Relaxed surfaces of SmAgPb (P63mc)

Miller indices refer to the conventional cell with roughly a = 4.8 Å, c = 7.6 Å. A slab's termination, or an adsorbate's site, needn't be the most stable one. Unless it was free, the lattice is the bulk crystal's, which may come from another functional.

A (10-12) slab (6 Ag, 6 Pb and 6 Sm atoms), relaxed in RPBE with the first 6 atoms held:
18
Lattice="4.924 0 0 0 11.5155 0 0 0 22.6736" pbc="T T F"
Ag 0 8.285 10.595
Pb 2.462 3.006 11.123
Sm 0 5.201 11.426
Sm 2.462 10.958 11.426
Ag 0 1.475 11.55
Pb 2.462 7.711 12.078
Pb 0 6.297 8.083
Ag 2.462 0.816 8.443
Sm 2.462 8.418 8.609
Sm 0 2.773 8.701
Ag 2.462 5.111 9.075
Pb 0 10.852 9.056
Ag 2.462 5.247 13.591
Sm 0 7.766 14.154
Pb 0 11.451 14.183
Sm 2.462 2.126 14.292
Ag 2.462 9.895 14.305
Pb 0 4.417 14.927

A (10-12) slab (6 Ag, 6 Pb and 6 Sm atoms), relaxed in RPBE with the first 10 atoms held:
18
Lattice="4.924 0 0 0 11.5155 0 0 0 22.6736" pbc="T T F"
Pb 0 6.297 6.833
Ag 2.462 0.816 7.193
Sm 2.462 8.418 7.359
Sm 0 2.773 7.451
Ag 2.462 5.111 7.825
Pb 0 10.852 7.806
Ag 0 8.285 9.345
Pb 2.462 3.006 9.873
Sm 0 5.201 10.176
Sm 2.462 10.958 10.176
Ag 0 1.441 10.427
Pb 2.462 7.683 10.776
Ag 2.462 5.244 12.338
Sm 0 7.762 12.877
Sm 2.462 2.107 13.043
Ag 2.462 9.86 13.036
Pb 0 11.419 13.017
Pb 0 4.407 13.663

A (10-12) slab with N added as an adsorbate (12 Ag, 1 N, 12 Pb and 12 Sm atoms), relaxed in RPBE with the first 20 atoms held:
37
Lattice="9.8481 0 0 0 11.5155 0 0 0 22.6736" pbc="T T F"
Pb 0 4.417 6.496
Pb 4.924 4.417 6.496
Sm 2.462 2.126 7.132
Sm 7.386 2.126 7.132
Ag 2.462 9.895 7.119
Ag 7.386 9.895 7.119
Pb 0 11.451 7.241
Pb 4.924 11.451 7.241
Sm 0 7.766 7.269
Sm 4.924 7.766 7.269
Ag 2.462 5.247 7.832
Ag 7.386 5.247 7.832
Pb 2.462 7.711 9.345
Pb 7.386 7.711 9.345
Ag 0 1.475 9.873
Ag 4.924 1.475 9.873
Sm 0 5.201 9.997
Sm 4.924 5.201 9.997
Sm 2.462 10.958 9.997
Sm 7.386 10.958 9.997
Pb 7.386 3.04 10.169
Pb 2.462 2.957 10.399
Ag 4.926 8.277 10.837
Ag 9.846 8.277 10.837
Ag 7.386 5.282 12.165
Pb 0.081 10.822 12.339
Pb 4.843 10.822 12.339
Ag 2.462 5.102 12.368
Sm 2.462 8.401 12.834
Ag 2.462 0.953 12.852
Sm 7.386 8.431 12.865
Sm 5.459 2.727 12.969
Sm 9.313 2.727 12.969
Ag 7.386 0.128 13.298
Pb 0 6.335 13.323
Pb 4.924 6.335 13.323
N 7.386 2.307 13.777

A (10-12) slab with N added as an adsorbate (12 Ag, 1 N, 12 Pb and 12 Sm atoms), relaxed in RPBE with the first 20 atoms held:
37
Lattice="9.8481 0 0 0 11.5155 0 0 0 22.6736" pbc="T T F"
Pb 0 6.297 6.833
Pb 4.924 6.297 6.833
Ag 2.462 0.816 7.193
Ag 7.386 0.816 7.193
Sm 2.462 8.418 7.359
Sm 7.386 8.418 7.359
Sm 0 2.773 7.451
Sm 4.924 2.773 7.451
Ag 2.462 5.111 7.825
Ag 7.386 5.111 7.825
Pb 0 10.852 7.806
Pb 4.924 10.852 7.806
Ag 0 8.285 9.345
Ag 4.924 8.285 9.345
Pb 2.462 3.006 9.873
Pb 7.386 3.006 9.873
Sm 0 5.201 10.176
Sm 4.924 5.201 10.176
Sm 2.462 10.958 10.176
Sm 7.386 10.958 10.176
Ag 0.004 1.466 10.41
Ag 4.92 1.466 10.41
Pb 2.462 7.498 10.498
Pb 7.386 7.654 10.828
Ag 2.462 5.154 12.301
Ag 7.386 5.27 12.419
Sm 2.462 2.045 13.004
Sm 7.386 2.114 13.044
Ag 7.386 9.715 12.99
Pb 5.027 11.442 12.952
Pb 9.745 11.442 12.951
Sm 0.551 7.79 13.169
Sm 4.373 7.79 13.169
Ag 2.462 10.33 13.424
Pb 0.002 4.191 13.516
Pb 4.921 4.191 13.515
N 2.462 8.171 14.027

A (10-12) slab (12 Ag, 12 Pb and 12 Sm atoms), relaxed in RPBE with the first 20 atoms held:
36
Lattice="9.8481 0 0 0 11.5155 0 0 0 22.6736" pbc="T T F"
Pb 0 4.417 6.496
Pb 4.924 4.417 6.496
Sm 2.462 2.126 7.132
Sm 7.386 2.126 7.132
Ag 2.462 9.895 7.119
Ag 7.386 9.895 7.119
Pb 0 11.451 7.241
Pb 4.924 11.451 7.241
Sm 0 7.766 7.269
Sm 4.924 7.766 7.269
Ag 2.462 5.247 7.832
Ag 7.386 5.247 7.832
Pb 2.462 7.711 9.345
Pb 7.386 7.711 9.345
Ag 0 1.475 9.873
Ag 4.924 1.475 9.873
Sm 0 5.201 9.997
Sm 4.924 5.201 9.997
Sm 2.462 10.958 9.997
Sm 7.386 10.958 9.997
Pb 2.462 2.947 10.403
Pb 7.386 2.946 10.405
Ag 0 8.288 10.865
Ag 4.924 8.288 10.865
Ag 2.462 5.161 12.323
Ag 7.386 5.16 12.326
Pb 0.001 10.862 12.376
Pb 4.923 10.862 12.376
Sm 4.926 2.783 12.747
Sm 9.846 2.783 12.747
Sm 2.462 8.455 12.842
Sm 7.386 8.455 12.842
Ag 2.462 0.821 12.972
Ag 7.386 0.817 12.968
Pb 0 6.306 13.354
Pb 4.924 6.306 13.354
